Relaxed crystal structures

AgBi(CO3)2 (R-3), relaxed in r2SCAN+rVV10:
{"group": "R-3", "cell": {"a": 5.112, "c": 16.987}, "sites": [["Ag", "3a", 0, 0, 0], ["Bi", "3b", 0, 0, 0.5], ["C", "6c", 0, 0, 0.2453], ["O", "18f", 0.2528, 0.0022, 0.2454]]}

AgBi2O2I3 (C2221), relaxed in r2SCAN+rVV10:
{"group": "C222_1", "cell": {"a": 5.759, "b": 25.407, "c": 5.762}, "sites": [["Ag", "4b", 0, 0.0476, 0.25], ["I", "4a", 0.3244, 0, 0], ["I", "8c", 0.749, 0.1322, -0.0045], ["Bi", "8c", 0.2462, 0.2035, 0.0018], ["O", "4b", 0, 0.2503, 0.25], ["O", "4b", 0, 0.75, 0.25]]}

AgBi2O2Cl3 (I4/mmm), relaxed in r2SCAN+rVV10:
{"group": "I4/mmm", "cell": {"a": 3.869, "c": 21.298}, "sites": [["Ag", "2a", 0, 0, 0], ["Bi", "4e", 0, 0, 0.3092], ["O", "4d", 0, 0.5, 0.25], ["Cl", "2b", 0, 0, 0.5], ["Cl", "4e", 0, 0, 0.1286]]}

CsAg2Bi (I41/amd), relaxed in PBEsol:
{"group": "I4_1/amd", "origin": 2, "cell": {"a": 5.869, "c": 18.222}, "sites": [["Cs", "4b", 0, 0.25, 0.375], ["Ag", "8c", 0, 0, 0], ["Bi", "4a", 0, 0.75, 0.125]]}

AgBi2O2Cl3 (P4/nmm), relaxed in r2SCAN+rVV10:
{"group": "P4/nmm", "origin": 2, "cell": {"a": 3.884, "c": 20.434}, "sites": [["Ag", "2c", 0.25, 0.25, 0.0567], ["Cl", "2c", 0.25, 0.25, 0.9258], ["Cl", "2c", 0.25, 0.25, 0.1934], ["Bi", "2c", 0.25, 0.25, 0.7422], ["O", "4f", 0.75, 0.25, 0.3193], ["Bi", "2c", 0.25, 0.25, 0.3807], ["Cl", "2c", 0.25, 0.25, 0.5539]]}

AgBiOBr2 (P4/nmm), relaxed in r2SCAN+rVV10:
{"group": "P4/nmm", "origin": 2, "cell": {"a": 3.948, "c": 14.145}, "sites": [["Ag", "2c", 0.25, 0.25, 0.0867], ["Br", "2c", 0.25, 0.25, 0.8863], ["Br", "2c", 0.25, 0.25, 0.3047], ["Bi", "2c", 0.25, 0.25, 0.5873], ["O", "2b", 0.75, 0.25, 0.5]]}

AgBiOBr2 (P21/m), relaxed in PBEsol:
{"group": "P2_1/m", "cell": {"a": 3.914, "b": 3.908, "c": 14.146, "beta": 93.11}, "sites": [["Ag", "2e", 0.137, 0.25, 0.0723], ["Bi", "2e", 0.2674, 0.25, 0.5887], ["O", "2e", 0.75, 0.25, 0.5001], ["Br", "2e", 0.2113, 0.25, 0.3025], ["Br", "2e", 0.3409, 0.25, 0.886]]}

AgBiOBr2 (P21/m), relaxed in r2SCAN+rVV10:
{"group": "P2_1/m", "cell": {"a": 3.936, "b": 3.935, "c": 14.094, "beta": 93.1}, "sites": [["Ag", "2e", 0.1451, 0.25, 0.0741], ["Bi", "2e", 0.267, 0.25, 0.5881], ["O", "2e", 0.75, 0.25, 0.5], ["Br", "2e", 0.2118, 0.25, 0.3028], ["Br", "2e", 0.3355, 0.25, 0.8834]]}

AgBiOI2 (P21/m), relaxed in PBEsol:
{"group": "P2_1/m", "cell": {"a": 4.005, "b": 3.998, "c": 16.131, "beta": 91.64}, "sites": [["Ag", "2e", 0.1528, 0.25, 0.0561], ["Bi", "2e", 0.2589, 0.25, 0.5755], ["O", "2e", 0.75, 0.25, 0.5001], ["I", "2e", 0.2285, 0.25, 0.3122], ["I", "2e", 0.3233, 0.25, 0.885]]}

AgBiOCl2 (P21/m), relaxed in r2SCAN+rVV10:
{"group": "P2_1/m", "cell": {"a": 3.878, "b": 3.881, "c": 12.912, "beta": 93.49}, "sites": [["Ag", "2e", 0.1477, 0.25, 0.0802], ["Bi", "2e", 0.2697, 0.25, 0.5976], ["O", "2e", 0.7501, 0.25, 0.5], ["Cl", "2e", 0.2096, 0.25, 0.3], ["Cl", "2e", 0.3354, 0.25, 0.8829]]}
